Relaxed surfaces of Ni7PtSi8 (P-1)

Miller indices refer to the conventional cell with roughly a = 7.8 Å, b = 7.8 Å, c = 8.4 Å, alpha = 115.2°, beta = 115.1°, gamma = 94.7°. A slab's termination, or an adsorbate's site, needn't be the most stable one. Unless it was free, the lattice is the bulk crystal's, which may come from another functional.

A (-111) slab (42 Ni, 6 Pt and 48 Si atoms), relaxed in r2SCAN:
96
Lattice="8.8017 0 0 0.008 10.3531 0 0 0 26.8523" pbc="T T F"
Si 1.992 3.546 7.232
Si 2.03 8.711 7.36
Ni 0.008 2.499 7.511
Ni 0.04 7.629 7.513
Si 7.262 0.829 7.829
Si 7.261 5.878 7.752
Ni 0.583 5.112 7.881
Ni 0.583 10.317 7.864
Si 5.451 9.625 8.131
Si 5.49 4.361 8.216
Ni 3.232 5.184 8.363
Ni 3.272 10.331 8.374
Pt 3.802 2.639 8.585
Ni 3.705 7.866 8.743
Si 1.623 1.618 8.858
Si 1.684 6.783 8.851
Pt 6.454 7.735 9.203
Ni 6.485 2.545 9.325
Si 8.612 8.8 9.336
Si 8.499 3.61 9.354
Si 4.783 0.936 9.937
Si 4.677 6.135 9.884
Ni 6.819 5.121 10.029
Ni 6.892 10.341 10
Si 2.883 4.183 10.375
Si 2.887 9.38 10.366
Ni 0.781 0.066 10.516
Ni 0.812 5.212 10.489
Ni 1.193 2.617 10.963
Si 7.959 6.784 10.989
Ni 1.232 7.788 10.966
Si 7.875 1.68 11.064
Si 6.019 3.483 11.446
Si 5.926 8.742 11.4
Ni 3.904 2.542 11.574
Ni 3.855 7.726 11.572
Ni 4.356 5.13 11.982
Ni 4.339 10.331 12.036
Si 2.241 0.916 12.096
Si 2.24 6.107 12.137
Si 0.305 4.301 12.505
Ni 6.998 0.05 12.635
Si 0.402 9.459 12.553
Ni 6.986 5.175 12.651
Ni 7.426 2.625 13.14
Pt 7.454 7.781 13.104
Si 5.339 1.636 13.23
Si 5.244 6.788 13.232
Si 3.566 3.565 13.62
Si 3.471 8.717 13.622
Pt 1.356 2.572 13.748
Ni 1.384 7.728 13.712
Ni 1.824 5.178 14.201
Ni 1.812 10.303 14.217
Si 8.407 0.894 14.299
Si 8.504 6.052 14.347
Si 6.57 4.247 14.716
Ni 4.471 0.023 14.817
Si 6.569 9.437 14.757
Ni 4.454 5.224 14.87
Ni 4.955 2.627 15.28
Ni 4.905 7.811 15.279
Si 2.791 6.87 15.406
Si 2.884 1.611 15.452
Si 0.935 8.673 15.788
Ni 7.577 2.565 15.887
Si 0.851 3.569 15.863
Ni 7.616 7.736 15.889
Ni 8.029 10.287 16.336
Ni 7.998 5.141 16.364
Si 5.923 0.973 16.486
Si 5.927 6.17 16.477
Ni 1.99 5.232 16.823
Ni 1.918 0.012 16.852
Si 4.027 9.417 16.915
Si 4.133 4.218 16.969
Si 0.198 1.553 17.516
Si 0.311 6.743 17.498
Ni 2.325 7.808 17.527
Pt 2.355 2.618 17.65
Si 7.126 3.57 18.001
Si 7.186 8.735 17.994
Ni 5.104 2.487 18.109
Pt 5.007 7.714 18.267
Ni 5.537 0.022 18.478
Ni 5.578 5.169 18.489
Si 3.32 5.992 18.637
Si 3.358 0.729 18.721
Ni 8.227 0.037 18.988
Ni 8.227 5.241 18.971
Si 1.548 9.524 19.023
Si 1.549 4.475 19.1
Ni 8.77 2.724 19.339
Ni 8.802 7.854 19.341
Si 6.78 1.642 19.492
Si 6.818 6.808 19.621

A (-111) slab (42 Ni, 6 Pt and 48 Si atoms), relaxed in r2SCAN:
96
Lattice="8.8017 0 0 0.008 10.3531 0 0 0 26.8521" pbc="T T F"
Si 8.312 3.455 7.33
Si 8.383 8.735 7.258
Pt 6.248 7.649 7.418
Ni 6.282 2.451 7.566
Ni 6.889 10.296 7.839
Si 4.741 0.745 7.887
Ni 6.883 5.047 7.873
Si 4.721 5.83 7.859
Si 2.921 4.308 8.222
Si 2.944 9.523 8.191
Ni 0.749 5.132 8.285
Ni 0.739 10.35 8.309
Ni 1.204 2.682 8.697
Ni 1.224 7.887 8.666
Si 8.023 6.734 8.755
Si 7.954 1.582 8.873
Ni 3.9 2.526 9.303
Si 5.882 3.641 9.341
Ni 3.846 7.724 9.327
Si 5.806 8.907 9.284
Si 2.162 0.965 9.811
Si 2.138 6.177 9.837
Ni 4.214 5.156 10.057
Ni 4.22 10.339 10.078
Si 0.235 4.262 10.271
Si 0.352 9.431 10.323
Ni 6.967 0.07 10.516
Ni 6.958 5.195 10.535
Pt 7.428 7.774 10.904
Ni 7.389 2.608 10.963
Si 5.293 1.684 11.057
Si 5.206 6.864 11.065
Si 3.519 3.495 11.447
Si 3.425 8.663 11.454
Pt 1.292 2.573 11.556
Ni 1.324 7.738 11.558
Ni 1.826 5.188 11.939
Ni 1.788 10.294 11.979
Si 8.399 0.887 12.145
Si 8.513 6.058 12.166
Ni 4.451 0.019 12.636
Si 6.565 4.236 12.554
Ni 4.444 5.223 12.641
Si 6.562 9.43 12.597
Ni 4.897 2.634 13.137
Ni 4.845 7.814 13.141
Si 2.835 1.543 13.219
Si 2.742 6.811 13.235
Si 0.798 3.644 13.633
Si 0.9 8.729 13.617
Ni 7.539 2.553 13.715
Ni 7.598 7.726 13.711
Ni 7.985 5.168 14.216
Ni 7.999 10.317 14.211
Si 5.871 0.951 14.298
Si 5.882 6.11 14.255
Si 4.036 4.3 14.707
Si 3.931 9.482 14.686
Ni 1.854 5.246 14.874
Ni 1.815 10.352 14.913
Pt 2.341 2.614 15.296
Ni 2.317 7.802 15.294
Si 0.114 1.692 15.405
Si 0.217 6.877 15.398
Si 7.142 3.502 15.795
Si 7.237 8.676 15.787
Ni 5.046 2.579 15.889
Pt 5.015 7.766 15.948
Ni 5.469 5.117 16.336
Ni 5.485 10.345 16.317
Si 3.289 6.109 16.529
Si 3.398 0.925 16.581
Ni 8.221 0.031 16.795
Ni 8.224 5.201 16.775
Si 1.471 4.221 17.041
Si 1.503 9.363 17.015
Si 6.553 1.545 17.511
Ni 8.535 2.661 17.549
Ni 8.597 7.816 17.525
Si 6.637 6.632 17.568
Si 4.481 3.605 17.979
Si 4.42 8.805 18.097
Ni 2.429 2.505 18.155
Ni 2.418 7.653 18.186
Ni 2.903 5.19 18.544
Ni 2.885 0.055 18.567
Si 0.713 0.879 18.63
Si 0.698 6.017 18.661
Ni 5.552 0.14 18.979
Si 7.695 4.441 18.965
Ni 5.554 5.244 19.013
Si 7.723 9.71 18.993
Ni 6.153 2.736 19.287
Pt 6.196 7.891 19.434
Si 4.123 1.732 19.522
Si 4.06 6.805 19.594

A (1-11) slab (42 Ni, 6 Pt and 48 Si atoms), relaxed in r2SCAN with the first 34 atoms held:
96
Lattice="8.8021 0 0 -0.0227 10.3531 0 0 0 26.933" pbc="T T F"
Si 3.723 6.761 11.157
Si 5.582 3.525 11.443
Ni 7.695 2.561 11.509
Si 5.595 8.718 11.535
Ni 7.683 7.735 11.559
Ni 7.237 5.155 12.038
Si 0.583 0.901 12.112
Ni 7.25 10.323 12.053
Si 0.53 6.052 12.213
Si 2.532 4.321 12.466
Ni 4.614 0.05 12.626
Ni 4.627 5.218 12.641
Si 2.479 9.473 12.567
Si 6.269 1.655 13.144
Ni 4.181 2.638 13.12
Si 6.283 6.848 13.236
Ni 4.169 7.812 13.17
Si 8.142 3.613 13.521
Si 8.166 8.707 13.614
Pt 1.499 2.587 13.705
Ni 1.485 7.749 13.73
Ni 1.048 10.304 14.233
Si 3.246 0.912 14.312
Ni 1.068 5.185 14.251
Si 3.167 6.133 14.32
Si 5 4.29 14.7
Si 5.056 9.422 14.692
Ni 7.178 0.017 14.76
Ni 7.176 5.251 14.779
Pt 6.747 2.615 15.307
Ni 6.739 7.806 15.281
Si 0.058 6.848 15.398
Si 0.104 1.589 15.49
Si 1.941 8.707 15.776
Si 0.707 3.501 7.34
Si 0.715 8.723 7.352
Ni 2.724 2.492 7.526
Ni 2.73 7.63 7.505
Ni 2.171 5.091 7.842
Si 4.31 5.86 7.818
Ni 2.125 10.35 7.814
Si 4.281 0.819 7.89
Si 6.116 4.323 8.23
Si 6.101 9.639 8.156
Ni 8.305 0.013 8.345
Ni 8.305 5.139 8.349
Ni 7.816 2.692 8.742
Si 1.049 6.755 8.75
Ni 7.849 7.88 8.727
Si 1.068 1.618 8.871
Si 3.066 8.919 9.235
Ni 5.141 2.555 9.332
Si 3.12 3.639 9.327
Pt 5.135 7.742 9.262
Si 6.864 0.998 9.904
Si 6.92 6.132 9.897
Ni 4.778 5.136 10.047
Ni 4.775 0.008 10.059
Si 8.706 4.198 10.353
Si 8.629 9.444 10.356
Ni 2.035 0.094 10.506
Ni 1.979 5.193 10.474
Ni 1.598 2.618 10.936
Pt 1.569 7.781 10.937
Si 3.723 1.702 11.052
Ni 4.047 2.572 15.898
Si 1.953 3.522 15.886
Ni 4.049 7.752 15.891
Ni 3.623 5.153 16.341
Ni 3.6 10.301 16.339
Si 5.694 0.902 16.531
Si 5.73 6.151 16.48
Ni 0.889 5.222 16.821
Ni 0.958 0.019 16.863
Si 7.631 9.44 16.904
Si 7.607 4.244 16.993
Si 2.568 1.59 17.502
Si 2.517 6.741 17.464
Ni 0.515 7.826 17.496
Ni 0.532 2.656 17.568
Si 4.571 3.592 17.986
Si 4.526 8.793 17.982
Ni 6.63 2.504 18.126
Pt 6.664 7.724 18.26
Ni 6.178 0.047 18.511
Ni 6.138 5.167 18.496
Si 8.344 0.87 18.632
Si 8.392 5.997 18.654
Ni 3.47 0.121 18.961
Si 1.357 4.418 19.012
Ni 3.477 5.246 18.966
Si 1.287 9.656 19.062
Ni 2.919 2.73 19.321
Pt 2.853 7.864 19.441
Si 4.938 1.687 19.496
Si 4.948 6.766 19.68

A (010) slab (28 Ni, 4 Pt and 32 Si atoms), relaxed in r2SCAN with the first 24 atoms held:
64
Lattice="7.6557 0 0 3.4874 7.7522 0 0 0 27.2862" pbc="T T F"
Si 6.684 1.059 11.247
Ni 5.648 5.068 11.374
Si 4.124 3.22 11.54
Si 2.192 1.382 11.722
Ni 4.133 7.305 11.848
Si 7.26 3.468 12.067
Ni 1.897 3.601 12.264
Pt 7.93 5.794 12.669
Si 10.291 5.887 12.833
Ni 5.666 2.124 13.059
Si 4.093 0.368 13.212
Si 5.586 6.251 13.322
Ni 4.12 4.3 13.523
Si 7.278 0.591 13.763
Ni 1.881 0.722 13.928
Ni 7.924 2.817 14.328
Si 2.527 2.948 14.493
Ni 9.172 6.991 14.732
Si 7.706 5.04 14.934
Si 5.712 3.171 15.044
Ni 4.139 1.415 15.197
Si 3.002 5.404 15.422
Pt 5.363 5.497 15.587
Ni 3.74 7.69 15.992
Si 3.514 4.781 7.482
Ni 5.847 4.864 7.612
Ni 4.439 6.836 7.834
Si 6.741 6.954 7.802
Si 0.74 1.337 8.129
Ni 2.203 3.09 8.228
Si 3.78 1.525 8.443
Si 9.887 7.106 8.364
Ni 8.308 5.457 8.626
Pt 6.093 1.708 8.926
Ni 4.44 3.856 9.427
Si 6.745 4.005 9.486
Ni 2.212 0.266 9.755
Si 4.135 6.119 9.902
Si 2.181 4.313 10.06
Ni 8.328 2.422 10.267
Si 7.275 6.487 10.344
Ni 9.576 6.564 10.636
Ni 4.394 0.97 11.011
Si 2.572 0.051 16.222
Ni 9.134 3.987 16.396
Si 7.585 2.134 16.496
Si 5.641 0.333 16.69
Si 3.131 2.527 17.011
Ni 7.605 6.165 16.961
Ni 5.385 2.622 17.209
Ni 3.662 4.766 17.587
Ni 1.519 1.18 17.918
Si 5.92 4.874 18.093
Si 3.335 7.101 18.207
Ni 7.528 3.305 18.396
Si 9.146 5.083 18.522
Si 6.533 7.324 18.829
Ni 8.814 7.457 18.822
Pt 3.71 1.917 19.309
Si 6.025 1.871 19.397
Ni 4.779 6.134 19.55
Si 1.489 2.683 19.803
Ni 7.84 0.815 19.925
Si 3.438 4.338 19.945

A (001) slab (28 Ni, 4 Pt and 32 Si atoms), relaxed in r2SCAN:
64
Lattice="7.6557 0 0 -0.6729 7.6438 0 0 0 26.0399" pbc="T T F"
Si 3.717 4.673 7.134
Si 0.719 4.221 7.155
Pt 6.096 5.003 7.161
Si 4.708 0.418 7.27
Si 0.387 0.907 7.333
Ni 2.586 1.239 7.402
Ni 4.797 2.645 7.364
Ni 0.674 6.508 7.38
Ni 6.357 1.158 8.843
Ni 0.926 2.645 8.837
Ni 4.394 6.408 8.815
Si 6.639 6.63 8.838
Si 3.185 2.855 8.851
Si 6.37 3.418 8.851
Ni 2.179 4.972 8.868
Si 2.209 7.231 8.85
Si 4.772 0.419 10.413
Si 0.301 1.01 10.487
Ni 2.555 1.225 10.483
Ni 4.822 2.67 10.516
Si 0.615 4.199 10.497
Si 3.797 4.776 10.465
Ni 6.07 5.018 10.527
Ni 0.63 6.473 10.473
Ni 6.36 1.186 12.147
Si 3.212 2.876 12.14
Si 2.102 7.233 12.092
Ni 0.919 2.628 12.161
Si 6.367 3.447 12.193
Ni 2.156 4.96 12.18
Pt 4.437 6.453 12.193
Si 6.797 6.654 12.18
Pt 2.553 1.2 13.847
Si 0.624 4.207 13.847
Si 4.888 0.42 13.948
Si 0.193 1 13.859
Ni 4.835 2.693 13.86
Si 3.778 4.777 13.9
Ni 6.072 5.025 13.879
Ni 0.631 6.468 13.893
Ni 0.921 2.635 15.513
Si 6.375 3.455 15.543
Ni 2.169 4.983 15.523
Ni 6.36 1.181 15.567
Si 3.194 2.878 15.575
Ni 4.436 6.429 15.557
Si 6.69 6.643 15.553
Si 2.218 7.234 15.627
Si 4.782 0.422 17.19
Si 0.351 1.023 17.202
Ni 2.597 1.246 17.225
Ni 4.811 2.681 17.172
Si 0.621 4.236 17.188
Si 3.806 4.798 17.189
Ni 6.065 5.008 17.203
Ni 0.634 6.495 17.197
Ni 4.404 6.414 18.638
Ni 6.316 1.146 18.66
Ni 2.194 5.008 18.676
Si 6.604 6.746 18.707
Si 2.283 7.236 18.77
Pt 0.894 2.65 18.879
Si 3.274 2.981 18.906
Si 6.272 3.433 18.885

A (100) slab (28 Ni, 4 Pt and 32 Si atoms), relaxed in r2SCAN with the first 24 atoms held:
64
Lattice="7.6733 0 0 -3.4965 7.748 0 0 0 27.3351" pbc="T T F"
Si 2.884 4.812 11.247
Ni 1.871 0.81 11.445
Si 0.321 2.73 11.521
Si -1.648 4.512 11.781
Ni 4.5 6.342 11.915
Si 3.459 2.363 12.149
Ni 5.708 2.299 12.336
Ni 4.087 0.111 12.699
Si 2.865 7.73 12.785
Ni 1.871 3.767 13.102
Si 0.252 5.57 13.255
Si -1.591 7.409 13.443
Pt 0.302 1.565 13.584
Si 3.512 5.255 13.751
Ni -1.931 5.193 13.995
Ni 4.103 3.056 14.383
Si -1.34 2.994 14.627
Pt 1.869 6.684 14.794
Si 3.762 0.84 14.935
Si 1.92 2.679 15.123
Ni 0.301 4.482 15.276
Si 6.98 0.518 15.593
Ni 1.581 0.39 15.679
Ni 4.137 5.95 16.042
Si -0.182 1.096 7.422
Ni 2.088 0.96 7.676
Si -0.567 6.644 7.909
Ni -2.909 6.77 7.888
Pt 6.071 2.83 8.217
Si 4.381 4.545 8.215
Si 2.544 6.389 8.437
Si 0.128 4.385 8.639
Ni 4.472 0.375 8.731
Ni 2.297 4.149 9.13
Si 2.938 1.896 9.537
Ni 0.665 1.987 9.462
Ni -1.617 5.557 9.772
Si -3.168 7.494 9.959
Si 6.016 1.54 10.161
Ni 4.478 3.454 10.333
Si -0.07 7.141 10.494
Ni 2.244 7.038 10.678
Ni 0.591 4.94 11.064
Si -1.266 5.922 16.237
Ni 5.323 1.885 16.469
Si 3.793 3.74 16.569
Si 1.832 5.499 16.854
Ni 0.288 7.482 16.964
Si -0.701 3.39 17.073
Ni 1.556 3.244 17.27
Ni -0.131 1.186 17.675
Ni 5.417 4.766 17.946
Si 2.159 1.027 18.03
Si 3.711 6.636 18.276
Ni 3.745 2.612 18.506
Si 5.353 0.803 18.572
Ni 1.527 6.219 18.92
Si -0.748 6.386 18.871
Ni -0.114 4.143 19.168
Si 2.017 3.88 19.518
Ni -2.489 7.645 19.593
Si 5.544 3.229 19.748
Si -0.008 1.936 19.962
Pt 3.93 5.02 20.011

A (01-1) slab (28 Ni, 4 Pt and 32 Si atoms), relaxed in r2SCAN with the first 24 atoms held:
64
Lattice="7.6557 0 0 -3.4954 7.7569 0 0 0 27.2866" pbc="T T F"
Ni 2.581 1.61 11.256
Pt -2.548 7.199 11.671
Si -0.187 7.106 11.835
Ni -1.318 3.063 12.043
Si 4.884 4.869 12.19
Si 2.764 6.874 12.399
Ni 4.805 0.923 12.546
Si 0.179 4.637 12.753
Pt 2.541 4.544 12.917
Ni 0.907 2.376 13.333
Si 3.189 2.213 13.528
Ni -1.306 6.045 13.759
Si 0.597 0.172 13.945
Si 6.352 1.972 14.049
Ni 4.822 3.806 14.206
Si 0.287 7.571 14.42
Ni 2.546 7.497 14.617
Ni 0.918 5.324 15.006
Si 3.21 5.223 15.221
Ni 2.171 1.207 15.373
Si 0.629 3.073 15.532
Si -1.309 4.899 15.705
Ni -2.851 6.765 15.864
Si 3.764 2.749 16.016
Ni 2.757 2.656 7.404
Si -0.894 5.727 7.413
Si 1.182 4.356 7.561
Ni -2.023 7.708 7.726
Si 4.64 3.631 7.791
Ni -0.857 3.481 8.088
Si -0.266 1.211 8.431
Ni 5.13 1.41 8.409
Si 1.303 6.791 8.738
Ni 2.959 4.951 8.763
Si 2.952 1.018 8.984
Si 4.497 6.56 9.248
Ni 1.277 2.805 9.307
Ni -0.85 6.461 9.678
Ni 5.13 4.299 10.008
Si -0.282 4.209 10.208
Ni 6.327 0.15 10.348
Si 4.821 2.024 10.546
Si 2.914 3.798 10.653
Ni 1.333 5.717 10.829
Si 0.266 1.742 11.034
Ni 6.059 2.649 16.217
Ni 4.419 0.487 16.59
Si 6.714 0.45 16.826
Ni 2.147 4.118 16.992
Si 0.635 6.003 17.203
Si 2.217 0.028 17.297
Ni 0.59 2.017 17.524
Si 3.726 5.727 17.705
Ni -1.621 5.566 17.811
Pt 4.396 3.451 18.338
Ni 2.192 7.152 18.57
Si -0.979 3.195 18.809
Si 4.231 1.117 18.882
Ni 0.611 4.725 19.012
Si 2.153 3.078 19.179
Pt 1.933 0.698 19.524
Si 7.168 0.842 19.467
Ni 4.529 6.416 19.647
Si -0.827 6.177 19.921

A (110) slab (42 Ni, 6 Pt and 48 Si atoms), relaxed in r2SCAN with the first 40 atoms held:
96
Lattice="8.5005 0 0 0.0155 11.3045 0 0 0 26.791" pbc="T T F"
Ni 7.102 1.083 11.219
Ni 2.846 1.738 11.242
Ni 7.086 6.697 11.198
Ni 2.904 7.399 11.208
Si 0.523 7.951 11.361
Si 4.793 0.4 11.526
Si 0.534 2.347 11.479
Si 4.79 6.102 11.463
Si 6.566 3.268 11.926
Si 2.356 5.09 11.876
Si 6.502 8.866 11.891
Si 2.374 10.846 11.917
Ni 4.264 3.877 12.212
Ni 8.469 4.542 12.181
Ni 4.254 9.533 12.188
Pt 8.479 10.215 12.201
Ni 5.503 1.737 13.244
Ni 1.297 1.072 13.274
Pt 1.302 6.704 13.254
Ni 5.528 7.385 13.268
Si 3.2 2.346 13.53
Si 7.407 6.072 13.539
Si 7.41 0.524 13.579
Si 3.28 8.052 13.564
Si 4.974 5.214 13.929
Si 0.732 3.267 13.977
Si 4.991 10.816 13.992
Si 0.758 8.967 14.094
Ni 6.921 3.876 14.214
Ni 2.664 4.531 14.237
Ni 6.878 9.52 14.248
Ni 2.696 10.222 14.258
Ni 3.93 1.037 15.306
Ni 8.248 1.739 15.317
Ni 3.961 6.728 15.328
Ni 8.205 7.383 15.351
Si 5.868 2.291 15.47
Si 1.634 0.442 15.572
Si 1.652 6.044 15.635
Si 5.894 7.992 15.588
Ni 1.84 6.987 7.317
Si 8.124 5.976 7.359
Ni 6.176 7.317 7.371
Si 3.92 8.058 7.428
Si 5.649 5.158 7.773
Si 1.237 3.402 7.878
Si 1.186 9.126 7.861
Si 5.438 10.341 7.868
Pt 3.3 4.577 8.144
Ni 7.474 9.485 8.214
Ni 7.572 3.916 8.259
Ni 3.204 10.123 8.256
Pt 4.502 0.949 9.147
Ni 0.169 7.417 9.153
Si 2.07 0.495 9.271
Ni 0.251 1.852 9.258
Si 6.443 2.334 9.349
Ni 4.53 6.682 9.252
Si 2.134 6.177 9.418
Si 6.397 8.014 9.465
Si 8.203 10.983 9.66
Si 3.97 3.19 9.869
Si 8.205 5.232 9.887
Si 3.967 8.876 9.9
Ni 1.558 3.911 10.198
Ni 5.838 4.546 10.154
Ni 1.602 9.55 10.166
Ni 5.904 10.198 10.217
Si 3.31 3.189 16.003
Si 7.701 5.191 16.03
Si 3.404 8.895 16.022
Si 7.664 10.796 16.009
Ni 5.269 10.206 16.234
Ni 1.047 3.862 16.272
Pt 5.317 4.544 16.277
Ni 1.12 9.538 16.286
Ni 2.166 1.736 17.304
Ni 6.571 6.728 17.268
Ni 2.281 7.383 17.257
Pt 6.414 1.05 17.409
Si 4.07 0.424 17.675
Si 8.467 2.365 17.722
Si 8.461 8.047 17.695
Si 4.144 6.031 17.819
Si 6.049 9.05 18.112
Ni 3.695 3.796 18.183
Si 1.794 5.035 18.204
Ni 3.665 9.484 18.203
Ni 8.021 10.191 18.162
Si 1.769 10.891 18.154
Si 6.078 3.327 18.325
Ni 7.965 4.621 18.265
Ni 0.758 6.692 19.234
Ni 5.031 7.451 19.23
Si 7.026 6.344 19.508
Si 2.806 7.738 19.486

A (011) slab (42 Ni, 6 Pt and 48 Si atoms), relaxed in r2SCAN with the first 37 atoms held:
96
Lattice="7.6557 0 0 2.8145 13.2995 0 0 0 26.0915" pbc="T T F"
Si 6.033 12.797 10.847
Ni 5.666 6.297 10.988
Ni 8.301 3.465 11.226
Si 7.706 9.76 11.153
Si 9.169 13.275 11.179
Si 3.002 10.319 11.393
Pt 5.363 10.482 11.489
Ni 7.924 7.532 11.74
Si 2.527 7.728 11.817
Ni 2.161 1.29 11.934
Si 4.093 4.852 11.999
Si 5.712 8.196 12.182
Ni 7.644 11.758 12.248
Si 7.278 5.321 12.365
Ni 1.881 5.517 12.442
Pt 4.442 2.567 12.692
Si 6.804 2.729 12.788
Si 2.099 3.289 13.029
Ni 9.16 9.584 12.956
Si 3.451 13.073 13.003
Ni 4.139 6.752 13.194
Si 3.772 0.252 13.335
Ni 6.065 0.465 13.439
Ni 3.729 10.862 13.664
Si 6.011 11.055 13.83
Ni 5.685 4.635 13.88
Si 7.613 8.064 13.98
Si 9.175 11.572 14.079
Ni 0.633 1.701 14.179
Si 3.121 8.581 14.23
Ni 5.403 8.773 14.396
Ni 7.909 5.871 14.621
Si 2.545 6.084 14.725
Ni 4.993 12.884 14.866
Si 4.219 3.047 15.03
Si 5.681 6.563 15.057
Ni 7.628 10.052 15.104
Si 0.718 2.915 7.392
Si 3.817 3.236 7.551
Ni 9.21 12.64 7.61
Pt 6.113 3.692 7.753
Si 3.155 1.017 7.96
Ni 0.928 0.721 8.092
Si 7.494 11.36 8.138
Si 6.395 1.433 8.291
Si 3.337 11.695 8.431
Ni 5.622 7.78 8.533
Ni 8.371 4.884 8.637
Ni 5.47 12.191 8.685
Pt 7.909 9.123 8.913
Si 2.614 9.409 8.931
Si 5.545 9.955 9.064
Ni 2.198 2.921 9.192
Si 4.065 6.37 9.15
Si 7.403 6.794 9.347
Ni 4.812 0.095 9.362
Ni 1.975 7.16 9.605
Ni 4.409 4.182 9.834
Si 6.65 4.432 9.964
Ni 9.178 11.318 9.982
Si 0.614 1.46 10.163
Si 2.262 4.972 10.213
Ni 4.096 8.412 10.346
Si 3.819 1.927 10.362
Ni 6.081 2.162 10.533
Ni 3.73 12.568 10.743
Si 7.191 3.638 15.245
Pt 1.899 3.796 15.377
Ni 4.42 0.827 15.656
Si 6.66 1.108 15.688
Ni 9.152 7.916 15.743
Si 3.352 11.438 15.886
Si 2.232 1.508 16.013
Ni 4.166 5.092 16.102
Si 6.627 11.853 16.118
Ni 8.855 12.155 16.276
Pt 3.659 9.201 16.657
Ni 5.69 2.971 16.791
Si 7.62 6.416 16.892
Si 6.003 9.512 16.915
Ni 0.603 0.138 16.961
Si 9.066 9.993 17.049
Ni 5.405 7.224 17.136
Si 3.106 6.908 17.154
Ni 7.786 4.225 17.447
Ni 4.959 11.483 17.483
Ni 7.686 8.451 17.728
Si 2.245 4.769 17.818
Si 4.104 1.666 17.91
Si 5.758 5.115 17.924
Ni 1.901 2.412 18.042
Si 7.365 2.09 18.136
Ni 7.115 12.768 18.082
Si 9.191 13.294 18.34
Ni 4.08 3.792 18.478
Si 2.239 0.181 18.589

A (10-1) slab (28 Ni, 4 Pt and 32 Si atoms), relaxed in r2SCAN with the first 23 atoms held:
64
Lattice="7.6733 0 0 3.5054 7.7524 0 0 0 27.246" pbc="T T F"
Ni 2.203 3.225 11.283
Ni 8.271 5.369 11.69
Si 2.828 5.546 11.869
Ni 6.039 1.693 12.099
Si 7.987 7.617 12.249
Si 6.088 5.808 12.395
Pt 4.47 3.915 12.555
Si 7.624 0.167 12.782
Ni 2.223 0.238 12.989
Ni 8.255 2.407 13.344
Si 2.856 2.414 13.498
Ni 9.513 6.558 13.747
Si 7.93 4.699 13.873
Si 6.074 2.812 14.114
Ni 4.491 0.953 14.239
Si 3.474 5.097 14.488
Ni 5.749 5.104 14.643
Ni 4.107 7.273 14.998
Si 6.38 7.343 15.205
Pt 1.86 3.596 15.432
Si 7.916 1.702 15.591
Si 9.522 7.646 15.738
Ni 7.965 5.817 15.888
Si 0.778 0.69 7.443
Ni 2.434 2.297 7.404
Si 9.982 6.875 7.487
Si 4.314 1.243 7.803
Ni 8.833 4.872 7.758
Ni 6.441 1.38 8.177
Ni 4.787 3.448 8.427
Si 7.063 3.635 8.489
Si 4.375 5.769 8.767
Pt 6.094 7.609 8.769
Si 2.608 3.823 9.054
Ni 8.6 2.064 9.352
Si 7.71 5.953 9.355
Ni 9.952 6.127 9.754
Ni 4.819 0.493 10.11
Si 7.072 0.621 10.261
Ni 6.039 4.68 10.388
Si 4.514 2.722 10.502
Si 2.521 0.995 10.828
Ni 4.502 6.839 10.924
Si 7.601 3.138 11.121
Si 3.523 1.984 16.115
Ni 5.757 2.132 16.308
Ni 4.124 4.29 16.676
Si 6.411 4.362 16.85
Ni 1.864 0.685 17.025
Si 3.835 6.536 17.185
Si 9.509 4.803 17.476
Ni 7.938 2.766 17.624
Si 6.903 6.887 17.799
Ni 9.174 7.03 17.863
Ni 4.037 1.382 18.252
Ni 5.374 5.366 18.609
Si 6.196 1.63 18.747
Si 3.812 3.63 18.915
Pt 0.262 0.085 19.127
Si 1.965 1.786 19.156
Si 6.913 3.901 19.451
Ni 9.265 4.012 19.503
Ni 7.76 5.967 19.657
Si 10.015 6.112 19.919
